Relaxed surfaces of Y3C (Immm)

Miller indices refer to the conventional cell with roughly a = 3.6 Å, b = 5.0 Å, c = 11.3 Å. A slab's termination, or an adsorbate's site, needn't be the most stable one. Unless it was free, the lattice is the bulk crystal's, which may come from another functional.

A (001) slab (3 C and 9 Y atoms), relaxed in r2SCAN+rVV10:
12
Lattice="3.601 0 0 0 5.0047 0 0 0 30.0412" pbc="T T F"
Y 0 0 7.718
C 1.801 0 9.274
Y 1.801 2.502 9.403
Y 0 0 11.052
Y 1.801 2.502 13.331
Y 0 0 15.021
C 0 2.502 15.021
Y 1.801 2.502 16.71
Y 0 0 18.989
Y 1.801 2.502 20.638
C 1.801 0 20.767
Y 0 0 22.323

A (015) slab (14 C and 42 Y atoms), relaxed in r2SCAN+rVV10:
56
Lattice="3.601 0 0 0 27.4827 0 0 0 29.7844" pbc="T T F"
Y 1.801 0.55 8.026
Y 0 3.578 8.343
Y 1.801 16.887 8.49
Y 0 13.804 8.783
C 1.801 2.512 9.413
Y 1.801 10.617 9.388
Y 0 25.434 9.527
C 0 15.954 9.775
Y 1.801 21.025 10.093
C 1.801 26.848 10.087
Y 0 7.29 10.27
Y 0 1.201 10.797
Y 0 18.207 11.049
Y 1.801 4.356 11.065
Y 1.801 15.285 11.392
C 0 20.628 11.614
C 1.801 6.769 11.854
Y 0 12 12.231
Y 0 22.937 12.503
Y 1.801 25.985 12.453
Y 1.801 9.056 12.853
Y 1.801 20.062 13.316
Y 0 6.062 13.414
C 1.801 11.35 13.857
C 0 25.043 13.853
Y 1.801 2.629 14.347
Y 0 16.83 14.519
Y 1.801 13.735 14.672
Y 0 27.207 15.113
Y 1.801 24.113 15.265
Y 0 10.831 15.437
C 0 2.109 15.927
C 1.801 15.899 15.931
Y 1.801 7.398 16.371
Y 0 20.88 16.468
Y 0 4.403 16.932
Y 0 14.957 17.332
Y 1.801 18.005 17.281
Y 1.801 1.46 17.553
C 0 6.691 17.931
C 1.801 20.314 18.17
Y 0 25.657 18.393
Y 0 9.104 18.719
Y 1.801 22.735 18.735
Y 1.801 12.258 18.987
Y 1.801 6.169 19.514
C 0 14.095 19.698
Y 0 19.917 19.691
C 1.801 24.988 20.009
Y 1.801 15.508 20.258
Y 0 2.843 20.396
C 0 10.948 20.371
Y 1.801 27.138 21.002
Y 0 24.055 21.295
Y 1.801 9.882 21.441
Y 0 12.909 21.758

A (013) slab (10 C and 30 Y atoms), relaxed in r2SCAN+rVV10:
40
Lattice="3.601 0 0 0 18.8291 0 0 0 30.4008" pbc="T T F"
Y 0 8.756 8.642
Y 1.801 18.175 8.721
Y 1.801 5.763 9.113
Y 0 15.314 9.549
Y 1.801 11.535 9.569
Y 0 2.272 9.701
C 1.801 16.519 10.444
C 1.801 0.93 10.491
C 0 10.234 10.525
Y 0 18.144 11.538
Y 1.801 8.849 11.63
Y 0 5.355 12.262
Y 0 11.924 12.396
Y 1.801 2.346 12.548
Y 1.801 14.978 12.499
C 1.801 4.511 13.784
C 0 13.948 13.857
Y 1.801 6.616 15.008
Y 1.801 0.004 15.198
Y 0 3.679 15.202
Y 0 9.547 15.188
Y 1.801 12.965 15.213
Y 0 15.896 15.392
C 1.801 8.564 16.544
C 0 18 16.617
Y 0 1.336 17.853
Y 0 7.534 17.902
Y 1.801 10.587 18.005
Y 1.801 17.157 18.139
Y 0 13.662 18.771
Y 1.801 4.367 18.863
C 0 2.752 19.91
C 1.801 12.277 19.875
C 0 5.993 19.956
Y 1.801 1.41 20.699
Y 0 10.977 20.832
Y 1.801 7.197 20.852
Y 0 16.748 21.288
Y 0 4.336 21.68
Y 1.801 13.756 21.759

A (010) slab (6 C and 18 Y atoms), relaxed in r2SCAN+rVV10:
24
Lattice="3.601 0 0 0 11.3626 0 0 0 27.8119" pbc="T T F"
Y 0 4.049 7.641
Y 0 7.313 7.641
Y 0 0 7.778
C 1.801 5.681 7.793
C 0 0 10.086
Y 1.801 1.715 10.105
Y 1.801 9.648 10.105
Y 1.801 5.681 10.193
Y 0 0 12.618
Y 0 3.991 12.679
C 1.801 5.681 12.693
Y 0 7.372 12.679
C 0 0 15.119
Y 1.801 1.69 15.133
Y 1.801 9.672 15.133
Y 1.801 5.681 15.194
Y 0 0 17.619
Y 0 3.967 17.707
C 1.801 5.681 17.726
Y 0 7.396 17.707
C 0 0 20.018
Y 1.801 5.681 20.034
Y 1.801 1.632 20.171
Y 1.801 9.731 20.171

A (011) slab (6 C and 18 Y atoms), relaxed in r2SCAN+rVV10:
24
Lattice="3.601 0 0 0 12.416 0 0 0 29.0404" pbc="T T F"
Y 0 12.183 7.878
Y 1.801 2.362 9.141
Y 0 8.668 9.273
C 0 0.922 9.875
C 1.801 7.293 10.095
Y 0 5.693 10.544
Y 1.801 11.775 10.692
Y 0 2.075 12.119
Y 1.801 8.223 12.299
Y 1.801 4.601 13.761
Y 0 10.765 13.947
C 0 3.047 14.442
C 1.801 9.213 14.599
Y 1.801 1.495 15.094
Y 0 7.659 15.279
Y 0 4.037 16.742
Y 1.801 10.185 16.922
Y 0 0.485 18.349
Y 1.801 6.567 18.496
C 0 4.967 18.945
C 1.801 11.338 19.166
Y 1.801 3.592 19.767
Y 0 9.898 19.9
Y 1.801 0.077 21.163
